Relaxed surfaces of CCl3 (C2/m)

Miller indices refer to the conventional cell with roughly a = 5.8 Å, b = 10.1 Å, c = 6.2 Å, beta = 105.7°. A slab's termination, or an adsorbate's site, needn't be the most stable one. Unless it was free, the lattice is the bulk crystal's, which may come from another functional.

A (001) slab (6 C and 18 Cl atoms), relaxed in r2SCAN+rVV10:
24
Lattice="5.7948 0 0 2.8351 5.0539 0 0 0 28.2672" pbc="T T F"
Cl 5.646 0.255 6.823
Cl 3.132 1.685 6.766
Cl 5.628 3.147 6.766
C 4.795 1.707 7.373
C 4.774 1.743 8.957
Cl 3.923 3.197 9.495
Cl 3.941 0.303 9.569
Cl 6.438 1.765 9.569
Cl 2.134 3.387 12.722
Cl 4.632 4.85 12.722
Cl 4.649 1.957 12.825
C 3.794 3.416 13.342
C 3.762 3.472 14.925
Cl 2.907 4.931 15.443
Cl 2.924 2.038 15.546
Cl 5.422 3.501 15.546
Cl 4.078 0.069 18.698
Cl 6.575 1.531 18.698
Cl 3.633 3.692 18.772
C 5.741 0.092 19.31
C 5.72 0.128 20.895
Cl 4.87 1.58 21.444
Cl 1.589 0.149 21.502
Cl 7.722 3.741 21.502

A (011) slab (10 C and 30 Cl atoms), relaxed in r2SCAN+rVV10:
40
Lattice="5.8567 0 0 1.9956 11.6381 0 0 0 27.6758" pbc="T T F"
Cl 3.045 4.966 6.718
Cl 5.551 6.176 7.5
C 3.872 5.897 7.977
Cl 3.052 7.453 8.194
Cl 4.65 3.532 9.137
C 3.832 5.092 9.342
Cl 5.969 9.311 9.297
Cl 2.15 4.823 9.811
Cl 2.622 10.522 10.072
Cl 4.66 6.028 10.6
C 6.797 10.244 10.553
Cl 3.986 0.164 10.769
Cl 1.721 7.878 11.701
Cl 1.061 1.984 11.896
C 6.76 9.437 11.917
Cl 5.076 9.164 12.387
Cl 3.583 3.16 12.696
C 1.894 2.909 13.156
Cl 7.588 10.367 13.177
Cl 1.094 4.477 13.366
Cl 2.637 0.535 14.31
C 1.837 2.103 14.52
Cl 3.995 6.282 14.499
Cl 6.004 1.851 14.98
Cl 6.507 7.485 15.289
Cl 2.67 3.028 15.78
C 4.823 7.213 15.759
Cl 4.006 8.771 15.974
Cl 5.602 4.847 16.906
C 4.786 6.405 17.123
Cl 6.923 10.622 17.075
Cl 3.105 6.127 17.603
Cl 1.581 0.189 17.865
C 7.751 11.557 18.334
Cl 5.615 7.339 18.379
Cl 4.938 1.479 18.539
Cl 2.675 9.197 19.482
C 1.854 10.752 19.699
Cl 6.032 10.473 20.176
Cl 0.686 0.046 20.958

A (11-2) slab (8 C and 24 Cl atoms), relaxed in r2SCAN+rVV10:
32
Lattice="5.7948 0 0 0.884 10.2833 0 0 0 26.1739" pbc="T T F"
Cl 3.656 3.59 6.772
Cl 1.156 4.839 7.517
C 2.811 4.498 8.037
Cl 3.662 6.023 8.339
Cl 1.926 2.119 9.078
C 2.78 3.645 9.371
Cl 0.738 7.843 9.628
Cl 4.436 3.306 9.894
Cl 4.026 9.045 10.422
Cl 1.936 4.56 10.63
C 5.689 8.707 10.922
Cl 6.527 10.232 11.259
Cl 4.837 6.291 11.901
C 5.672 7.817 12.234
Cl 2.673 1.632 12.656
Cl 1.541 7.482 12.741
Cl 5.956 2.841 13.433
Cl 4.824 8.691 13.517
C 1.825 2.505 13.94
Cl 2.66 4.032 14.273
Cl 0.97 0.091 14.915
C 1.808 1.616 15.252
Cl 5.561 5.762 15.544
Cl 3.471 1.278 15.752
Cl 3.061 7.017 16.28
Cl 0.964 2.48 16.546
C 4.717 6.678 16.802
Cl 5.571 8.204 17.096
Cl 3.834 4.3 17.835
C 4.686 5.825 18.137
Cl 0.546 5.484 18.656
Cl 3.841 6.733 19.402
